Relaxed crystal structures

Fe3Co2Si3 (P63/mcm), relaxed in r2SCAN:
{"group": "P6_3/mcm", "cell": {"a": 6.603, "c": 4.71}, "sites": [["Co", "4d", "1/3", "2/3", 0], ["Fe", "6g", 0.2409, 0, 0.25], ["Si", "6g", 0.6009, 0, 0.25]]}

Fe3Co2Ge3 (P63/mcm), relaxed in r2SCAN:
{"group": "P6_3/mcm", "cell": {"a": 6.822, "c": 4.883}, "sites": [["Co", "4d", "1/3", "2/3", 0], ["Fe", "6g", 0.2339, 0, 0.25], ["Ge", "6g", 0.6018, 0, 0.25]]}

Hf3TaFe8 (P3m1), relaxed in r2SCAN:
{"group": "P3m1", "cell": {"a": 4.942, "c": 8.06}, "sites": [["Ta", "1b", "1/3", "2/3", 0.063], ["Hf", "1b", "1/3", "2/3", 0.4382], ["Hf", "1c", "2/3", "1/3", 0.5643], ["Hf", "1c", "2/3", "1/3", 0.944], ["Fe", "1a", 0, 0, 0.0034], ["Fe", "1a", 0, 0, 0.503], ["Fe", "3d", 0.8321, 0.1679, 0.2507], ["Fe", "3d", 0.168, 0.832, 0.7554]]}

Fe6Sn2N (I4/mmm), relaxed in r2SCAN:
{"group": "I4/mmm", "cell": {"a": 5.768, "c": 6.949}, "sites": [["Fe", "4e", 0, 0, 0.2924], ["Fe", "8h", 0.2426, 0.2426, 0], ["Sn", "4d", 0, 0.5, 0.25], ["N", "2a", 0, 0, 0]]}

Fe4NiSi3 (P-31m), relaxed in r2SCAN:
{"group": "P-31m", "cell": {"a": 6.646, "c": 4.735}, "sites": [["Ni", "2c", "1/3", "2/3", 0], ["Fe", "2d", "1/3", "2/3", 0.5], ["Fe", "6k", 0.2395, 0, 0.2495], ["Si", "6k", 0.6007, 0, 0.2577]]}

Fe2MnGe (Cmcm), relaxed in r2SCAN:
{"group": "Cmcm", "cell": {"a": 5.096, "b": 9.437, "c": 4.225}, "sites": [["Ge", "4c", 0, 0.3342, 0.25], ["Mn", "4c", 0, 0.8182, 0.25], ["Fe", "8g", 0.2397, 0.0704, 0.25]]}

Fe2MnGe (P21/m), relaxed in r2SCAN:
{"group": "P2_1/m", "cell": {"a": 5.102, "b": 4.181, "c": 5.59, "beta": 120.75}, "sites": [["Ge", "2e", 0.3247, 0.25, 0.6649], ["Mn", "2e", 0.8008, 0.25, 0.6309], ["Fe", "2e", 0.2705, 0.25, 0.1289], ["Fe", "2e", 0.7904, 0.25, 0.141]]}

Fe2MnGe (P4/mmm), relaxed in r2SCAN:
{"group": "P4/mmm", "cell": {"a": 3.603, "c": 3.779}, "sites": [["Ge", "1a", 0, 0, 0], ["Mn", "1c", 0.5, 0.5, 0], ["Fe", "2e", 0, 0.5, 0.5]]}
